Relaxed structures from a DFT study of AlMe3 adsorbed on fluorinated bixbyite Y2O3(111), with 3.1 bridging F per nm²

They can include metastable forms and reference structures, such as a clean host or a free molecule. Learned potentials proposed many of the starting structures, and made any amorphous part.

A slab (AlC3F12H9O66Y48), relaxed in r2SCAN+rVV10 with the first 43 atoms held:
139
Lattice="14.9658 0 0 -7.4829 12.9608 0 0 0 30" pbc="T T F"
F 4.047 0.017 5.001
F 12.923 3.493 5
F 5.474 9.456 5.006
F 0.049 6.609 5.212
F -1.782 9.61 5.212
F 1.732 9.696 5.212
O 3.622 6.319 5.573
O -3.82 6.661 5.574
O 0.197 12.935 5.573
O 10.936 0.109 5.799
O 9.258 3.16 5.781
O 2.113 3.43 5.799
O 5.593 3.358 5.781
O 7.597 6.435 5.781
O 9.4 9.412 5.8
Y -1.974 5.538 6.064
Y 3.67 8.479 6.064
Y -1.698 11.896 6.064
Y 3.773 2.04 6.223
Y 7.346 2.067 6.154
Y 11.31 2.242 6.223
Y 9.499 5.325 6.154
Y 5.602 5.561 6.154
Y 7.366 8.671 6.223
Y 0 8.637 6.348
Y 1.764 5.469 6.401
Y -3.626 8.694 6.401
Y 1.86 11.75 6.401
Y 0.272 2.369 6.498
Y -5.563 11.536 6.499
Y 5.291 12.004 6.497
O 1.866 0.789 6.745
O 13.347 1.215 6.743
O 7.237 10.947 6.746
O 5.519 0.789 7.097
O 11.52 4.381 7.097
O -0.263 4.499 7.071
O 5.409 7.783 7.095
O 3.713 10.479 7.072
O -3.451 10.934 7.072
O -1.658 7.551 7.281
O 1.77 7.746 7.28
O -0.112 10.617 7.281
O 7.582 2.305 8.305
O 5.692 5.229 8.297
O 9.158 5.388 8.294
O 11.036 1.942 8.462
O 3.648 2.418 8.464
O 7.756 8.579 8.451
O 2.03 5.159 8.619
O -4.042 8.619 8.616
O 1.996 12.156 8.617
O 0.255 2.143 8.719
O -5.74 11.663 8.723
O 5.503 12.102 8.713
Y 2.117 0.928 9.09
Y 13.098 1.364 9.088
Y 7.234 10.652 9.092
Y 5.633 1.334 9.194
Y 10.989 4.205 9.185
Y 5.819 7.405 9.184
Y 0.003 4.329 9.299
Y 7.478 4.312 9.347
Y -3.732 10.776 9.316
Y 3.737 10.795 9.288
Y 9.323 7.298 9.438
Y 9.145 1.226 9.47
Y 3.962 4.429 9.456
Y 1.863 7.299 9.521
Y -2.123 7.686 9.508
Y 0.236 10.956 9.512
O -0.244 6.492 9.896
O 1.974 9.526 9.893
O -1.729 9.904 9.873
O 4.029 0 10.018
O 12.941 3.479 9.987
O 5.484 9.454 9.977
O 7.204 0.077 10.21
O 11.297 6.204 10.159
O 3.917 6.692 10.172
O 5.775 3.229 10.364
O 9.28 3.39 10.376
O 7.373 6.321 10.366
O 13.191 0.878 11.316
O 1.656 1.085 11.331
O 7.606 10.98 11.316
O 0.273 4.144 11.522
O 3.435 4.265 11.549
O 9.429 7.851 11.509
O 3.808 11.137 11.48
O 9.563 0.839 11.579
O -3.983 10.632 11.576
O -1.887 7.822 11.839
O 0.215 10.702 11.82
O 1.61 7.474 11.852
Y -0.248 6.266 12.129
Y 2.196 9.678 12.137
Y -1.88 9.989 12.134
Y -1.755 3.167 12.195
Y 5.628 9.853 12.181
Y -3.934 12.906 12.197
Y 7.473 12.952 12.246
Y 3.629 6.424 12.402
Y -3.792 6.582 12.403
Y 0.191 12.946 12.438
Y 11.355 0.143 12.535
Y 9.376 3.078 12.527
Y 5.451 3.33 12.51
Y 7.613 6.571 12.517
Y 1.956 3.102 12.553
Y 9.174 9.685 12.561
O 7.366 2.219 12.839
O -2.103 5.202 12.799
O 4.015 8.562 12.798
O 9.367 5.272 12.875
O 5.683 5.498 12.878
O -1.946 12.201 12.927
O 3.808 1.959 13.032
O 7.273 8.671 13.045
O 11.37 2.304 13.05
F -0.054 2.029 13.384
F 5.758 11.896 13.395
F -5.734 11.982 13.364
F 2.148 11.853 13.477
F 1.931 5.193 13.573
F -4.187 8.493 13.673
H -0.448 9.501 14.319
H -2.164 9.104 14.622
Al -1.805 11.854 14.705
C -1.379 9.853 14.796
H 7.291 0.974 15.096
H 0.796 12.458 15.156
C -0.202 12.866 15.345
H 3.574 0.291 15.391
H -4.29 11.531 15.486
C -3.495 12.268 15.64
H -1.167 9.76 15.868
H -0.31 12.831 16.436
H -3.307 12.287 16.72

A slab (AlC3F12H9O66Y48), relaxed in r2SCAN+rVV10 with the first 43 atoms held:
139
Lattice="14.9658 0 0 -7.4829 12.9608 0 0 0 30" pbc="T T F"
F 4.047 0.017 5.001
F 12.923 3.493 5
F 5.474 9.456 5.006
F 0.049 6.609 5.212
F -1.782 9.61 5.212
F 1.732 9.696 5.212
O 3.622 6.319 5.573
O -3.82 6.661 5.574
O 0.197 12.935 5.573
O 10.936 0.109 5.799
O 9.258 3.16 5.781
O 2.113 3.43 5.799
O 5.593 3.358 5.781
O 7.597 6.435 5.781
O 9.4 9.412 5.8
Y -1.974 5.538 6.064
Y 3.67 8.479 6.064
Y -1.698 11.896 6.064
Y 3.773 2.04 6.223
Y 7.346 2.067 6.154
Y 11.31 2.242 6.223
Y 9.499 5.325 6.154
Y 5.602 5.561 6.154
Y 7.366 8.671 6.223
Y 0 8.637 6.348
Y 1.764 5.469 6.401
Y -3.626 8.694 6.401
Y 1.86 11.75 6.401
Y 0.272 2.369 6.498
Y -5.563 11.536 6.499
Y 5.291 12.004 6.497
O 1.866 0.789 6.745
O 13.347 1.215 6.743
O 7.237 10.947 6.746
O 5.519 0.789 7.097
O 11.52 4.381 7.097
O -0.263 4.499 7.071
O 5.409 7.783 7.095
O 3.713 10.479 7.072
O -3.451 10.934 7.072
O -1.658 7.551 7.281
O 1.77 7.746 7.28
O -0.112 10.617 7.281
O 7.572 2.331 8.295
O 5.69 5.237 8.304
O 9.166 5.412 8.298
O 11.036 1.95 8.451
O 3.649 2.428 8.462
O 7.755 8.588 8.463
O 2.048 5.15 8.616
O -4.029 8.619 8.619
O 2.004 12.148 8.616
O 0.249 2.138 8.713
O -5.751 11.664 8.72
O 5.49 12.096 8.722
Y 2.118 0.931 9.089
Y 13.093 1.364 9.091
Y 7.231 10.66 9.09
Y 5.633 1.337 9.186
Y 10.988 4.215 9.185
Y 5.824 7.411 9.193
Y -0.001 4.322 9.288
Y 7.48 4.324 9.347
Y -3.733 10.789 9.301
Y 3.717 10.801 9.315
Y 9.144 1.234 9.438
Y 3.974 4.423 9.469
Y 1.889 7.274 9.511
Y 9.339 7.311 9.456
Y -2.092 7.694 9.522
Y 0.238 10.952 9.508
O -0.219 6.484 9.893
O 1.962 9.502 9.873
O -1.735 9.922 9.896
O 4.028 0.009 9.989
O 12.931 3.48 9.977
O 5.471 9.467 10.017
O 7.209 0.07 10.16
O 11.322 6.218 10.172
O 3.949 6.679 10.208
O 5.78 3.225 10.376
O 9.272 3.411 10.367
O 7.392 6.341 10.364
O 13.191 0.88 11.315
O 1.65 1.093 11.316
O 7.597 10.98 11.331
O 9.57 0.865 11.509
O 0.26 4.091 11.48
O 9.459 7.85 11.548
O -4.026 10.646 11.524
O 3.43 4.255 11.578
O 3.719 11.09 11.577
O 1.681 7.42 11.82
O 0.239 10.679 11.839
O -1.813 7.826 11.854
Y -0.198 6.216 12.137
Y 2.112 9.589 12.135
Y -1.927 10.039 12.128
Y -0.001 0.008 12.247
Y -1.762 3.156 12.181
Y 5.664 9.91 12.195
Y -3.86 12.892 12.197
Y 3.635 6.318 12.435
Y -3.733 6.602 12.402
Y 0.117 12.949 12.403
Y 1.931 3.051 12.535
Y 9.37 3.078 12.517
Y 5.463 3.298 12.527
Y 7.642 6.571 12.51
Y 11.287 0.168 12.561
Y 9.193 9.71 12.554
O -2.073 5.198 12.797
O 5.722 5.468 12.838
O -1.922 12.177 12.8
O 7.368 2.208 12.875
O 9.404 5.285 12.877
O 4.06 8.54 12.929
O 11.358 2.322 13.045
O 7.277 8.679 13.034
O 3.795 1.958 13.051
F -0.058 2.022 13.395
F 5.763 11.932 13.363
F -5.697 11.989 13.385
F 1.712 5.171 13.476
F -3.957 8.68 13.577
F 1.969 12.337 13.674
H 0.975 8.591 14.32
H 1.493 10.275 14.622
Al 3.693 8.59 14.709
C 1.746 9.22 14.798
H 2.98 5.999 15.111
H 4.744 6.203 15.165
C 3.786 6.7 15.355
H 5.952 9.717 15.385
H 4.654 10.906 15.49
C 4.895 9.85 15.641
H 1.557 9.086 15.87
H 3.726 6.806 16.445
H 4.825 9.676 16.721

A slab (AlC3F12H9O66Y48), relaxed in r2SCAN+rVV10 with the first 43 atoms held:
139
Lattice="14.9658 0 0 -7.4829 12.9608 0 0 0 30" pbc="T T F"
F 4.047 0.017 5.001
F 12.923 3.493 5
F 5.474 9.456 5.006
F 0.049 6.609 5.212
F -1.782 9.61 5.212
F 1.732 9.696 5.212
O 3.622 6.319 5.573
O -3.82 6.661 5.574
O 0.197 12.935 5.573
O 10.936 0.109 5.799
O 9.258 3.16 5.781
O 2.113 3.43 5.799
O 5.593 3.358 5.781
O 7.597 6.435 5.781
O 9.4 9.412 5.8
Y -1.974 5.538 6.064
Y 3.67 8.479 6.064
Y -1.698 11.896 6.064
Y 3.773 2.04 6.223
Y 7.346 2.067 6.154
Y 11.31 2.242 6.223
Y 9.499 5.325 6.154
Y 5.602 5.561 6.154
Y 7.366 8.671 6.223
Y 0 8.637 6.348
Y 1.764 5.469 6.401
Y -3.626 8.694 6.401
Y 1.86 11.75 6.401
Y 0.272 2.369 6.498
Y -5.563 11.536 6.499
Y 5.291 12.004 6.497
O 1.866 0.789 6.745
O 13.347 1.215 6.743
O 7.237 10.947 6.746
O 5.519 0.789 7.097
O 11.52 4.381 7.097
O -0.263 4.499 7.071
O 5.409 7.783 7.095
O 3.713 10.479 7.072
O -3.451 10.934 7.072
O -1.658 7.551 7.281
O 1.77 7.746 7.28
O -0.112 10.617 7.281
O 7.599 2.304 8.309
O 5.713 5.226 8.297
O 9.169 5.394 8.306
O 11.032 1.939 8.473
O 3.647 2.429 8.453
O 7.765 8.579 8.458
O 2.037 5.151 8.613
O -4.035 8.615 8.618
O 1.998 12.153 8.629
O 0.25 2.147 8.712
O -5.75 11.668 8.715
O 5.497 12.101 8.717
Y 2.114 0.934 9.084
Y 13.102 1.364 9.08
Y 7.233 10.655 9.093
Y 5.625 1.344 9.18
Y 10.99 4.2 9.19
Y 5.833 7.404 9.185
Y 0.006 4.33 9.296
Y -3.737 10.791 9.296
Y 3.729 10.783 9.301
Y 7.487 4.308 9.355
Y 3.972 4.429 9.449
Y 9.143 1.212 9.505
Y 1.876 7.284 9.508
Y 9.335 7.3 9.46
Y -2.108 7.694 9.513
Y 0.246 10.951 9.527
O -0.237 6.491 9.886
O 1.963 9.507 9.89
O -1.734 9.924 9.896
O 4.019 0.015 9.978
O 12.943 3.481 9.986
O 5.486 9.455 9.985
O 7.189 0.082 10.179
O 11.314 6.207 10.174
O 3.938 6.681 10.158
O 5.783 3.228 10.369
O 9.286 3.371 10.4
O 7.39 6.322 10.377
O 13.206 0.877 11.309
O 1.638 1.102 11.314
O 7.614 10.981 11.322
O 0.273 4.148 11.518
O 3.438 4.257 11.539
O -4.045 10.643 11.507
O 3.772 11.123 11.503
O 9.521 0.775 11.648
O 9.451 7.838 11.552
O 1.645 7.428 11.814
O -1.842 7.83 11.838
O 0.242 10.726 11.864
Y -0.226 6.271 12.127
Y -1.947 10.039 12.119
Y -1.744 3.181 12.191
Y 2.177 9.595 12.153
Y 5.624 9.85 12.191
Y -3.91 12.904 12.175
Y -7.472 12.955 12.25
Y 7.478 0.007 12.4
Y 3.648 6.402 12.391
Y -3.752 6.6 12.404
Y 11.397 0.16 12.498
Y 1.955 3.097 12.547
Y 5.436 3.333 12.518
Y 7.63 6.568 12.527
Y 9.18 9.708 12.547
Y 9.366 3.064 12.55
O -2.083 5.21 12.813
O 4.036 8.533 12.786
O -1.996 12.17 12.763
O 7.34 2.232 12.872
O 9.394 5.272 12.895
O 5.697 5.493 12.882
O 3.792 1.965 13.044
O 11.376 2.309 13.031
O 7.286 8.674 13.05
F -0.056 2.03 13.387
F 5.769 11.902 13.387
F -5.706 11.987 13.395
F 1.943 5.187 13.57
F -3.948 8.69 13.567
F 2.438 11.761 13.767
H 0.334 9.127 14.053
H 1.941 8.606 14.634
C 1.104 9.294 14.823
H -0.849 12.247 14.815
H 7.834 0.556 15.116
Al 1.603 11.198 15.273
C 0.081 12.475 15.35
H 0.654 8.904 15.745
H -0.222 12.523 16.402
H 3.846 10.751 16.458
C 2.948 11.333 16.691
H 3.275 12.363 16.867
H 2.581 10.96 17.653
